Relaxed surfaces of In2Te2Se (Cc)

Miller indices refer to the conventional cell with roughly a = 7.6 Å, b = 13.2 Å, c = 7.7 Å, beta = 109.0°. A slab's termination, or an adsorbate's site, needn't be the most stable one. Unless it was free, the lattice is the bulk crystal's, which may come from another functional.

A (010) slab (8 In, 4 Se and 8 Te atoms), relaxed in r2SCAN+rVV10:
20
Lattice="7.4455 0 0 2.5082 7.1066 0 0 0 25.22" pbc="T T F"
Te 2.845 4.263 6.948
Se 5.229 1.041 7.37
In 9.813 6.781 7.786
Te 6.359 4.289 9
In 1.65 3.574 9.365
In 6.574 7.057 9.386
Te 1.423 0.79 9.832
In 4.987 3.631 11.4
Se 2.635 4.573 11.506
Te 5.447 0.838 11.694
Te 6.701 4.392 13.526
Se 1.381 1.019 13.714
In 3.732 0.078 13.819
Te 2.677 4.343 15.388
In 5.32 3.504 15.834
In 0.396 0.021 15.855
Te 5.105 0.735 16.22
In 8.558 3.228 17.434
Se 6.483 4.594 17.85
Te 1.591 0.709 18.272

A (110) slab (12 In, 6 Se and 12 Te atoms), relaxed in r2SCAN+rVV10 with the first 16 atoms held:
30
Lattice="7.4164 0 0 1.259 7.4303 0 0 0 32.6098" pbc="T T F"
In 5.927 5.364 12.011
Te 3.232 4.52 12.186
Te 4.288 0.52 13.122
In 7.001 1.316 13.329
Te 7.33 4.012 14.088
Se 2.096 7.179 14.898
Se 3.274 3.157 15.902
In 5.596 4.119 16.316
Te 5.486 6.89 16.831
In 6.99 0.105 17.067
In 2.19 3.484 18.17
Te 6.911 2.64 18.345
Te 1.81 6.07 19.281
In 4.523 6.866 19.488
Te 3.593 2.132 20.247
Se 5.775 5.299 21.057
Te 3.384 6.105 7.574
In 4.947 4.139 8.54
Se 4.457 1.684 8.673
Se 7.158 4.896 9.799
In 2.16 6.067 10.046
Te 0.528 1.343 10.622
In 3.278 1.951 10.935
Se 7.107 1.06 21.969
In 1.816 2.404 22.511
Te 1.7 5.062 23.111
In 4.421 5.595 23.23
In 5.606 2.024 23.709
Te 3.221 0.777 24.412
Te 5.88 4.241 25.206

A (110) slab (12 In, 6 Se and 12 Te atoms), relaxed in r2SCAN+rVV10 with the first 16 atoms held:
30
Lattice="7.4164 0 0 1.259 7.4303 0 0 0 32.6098" pbc="T T F"
In 5.927 5.364 12.011
Te 3.232 4.52 12.186
Te 4.288 0.52 13.122
In 7.001 1.316 13.329
Te 7.33 4.012 14.088
Se 2.096 7.179 14.898
Se 3.274 3.157 15.902
In 5.596 4.119 16.316
Te 5.486 6.89 16.831
In 6.99 0.105 17.067
In 2.19 3.484 18.17
Te 6.911 2.64 18.345
Te 1.81 6.07 19.281
In 4.523 6.866 19.488
Te 3.593 2.132 20.247
Se 5.775 5.299 21.057
Te 3.232 5.959 7.51
In 4.862 4.102 8.605
Se 4.565 1.626 8.74
Se 6.943 5.389 9.659
In 2.121 6.04 10.034
Te 0.546 1.368 10.624
In 3.287 1.931 10.941
Se 7.1 1.061 21.98
In 1.812 2.407 22.505
Te 1.697 5.067 23.107
In 4.418 5.604 23.226
In 5.6 2.03 23.72
Te 3.21 0.785 24.413
Te 5.877 4.255 25.207

A (021) slab (12 In, 6 Se and 12 Te atoms), relaxed in r2SCAN+rVV10 with the first 12 atoms held:
30
Lattice="7.4455 0 0 -1.2145 9.5733 0 0 0 28.1151" pbc="T T F"
Te 6.657 3.241 11.422
Te 3.832 8.394 11.932
Se 2.608 4.756 12.774
In -0.926 8.134 12.767
In 4.946 4.102 13.504
Se 1.354 0.718 13.603
In 2.477 9.499 14.18
Te 6.301 6.226 14.832
In 1.542 5.368 15.006
Te 5.402 1.909 15.249
Te 2.934 7.538 16.184
Te 1.324 3.119 16.693
Te 0.203 4.39 6.987
Se 6.321 0.369 8.028
In 2.478 4.163 8.4
Se 4.051 6.082 8.561
In -0.183 9.475 9.183
In 6.285 5.09 9.295
Te 2.619 1.983 10.17
In 5.292 1.057 10.289
Te 0.523 7.141 10.46
Se -1.087 8.83 17.394
In 3.979 2.962 17.563
Se 5.214 5.079 18.176
In 1.232 8.3 18.375
In 0.077 4.334 19.07
In 6.604 0.592 19.264
Te 3.84 0.948 19.553
Te 1.543 6.342 20.237
Te 0.35 2.294 20.963

A (100) slab (12 In, 6 Se and 12 Te atoms), relaxed in r2SCAN+rVV10 with the first 20 atoms held:
30
Lattice="7.5362 0 0 0 12.8288 0 0 0 25.91" pbc="T T F"
In 6.279 5.266 10.357
In 2.511 7.563 10.357
In 2.467 3.111 10.681
In 6.235 9.718 10.681
Se 1.131 1.045 11.339
Se 4.899 11.784 11.339
Te 5.18 2.857 11.406
Te 1.412 9.972 11.406
Te 1.229 5.44 11.719
Te 4.997 7.389 11.719
In 1.272 1.149 13.868
In 5.04 11.68 13.868
In 4.996 3.303 14.191
In 1.228 9.526 14.191
Se 3.66 5.369 14.849
Se 7.428 7.46 14.849
Te 0.173 3.557 14.917
Te 3.941 9.272 14.917
Te 3.758 0.974 15.229
Te 7.526 11.854 15.229
Se 6.442 5.083 7.68
Se 2.674 7.746 7.68
Te 2.835 3.128 7.874
Te 6.603 9.7 7.874
In 1.503 5.418 8.008
In 5.271 7.41 8.008
In 1.479 6.377 16.68
In 5.248 6.452 16.68
Te 7.096 5.219 18.272
Te 3.328 7.61 18.272
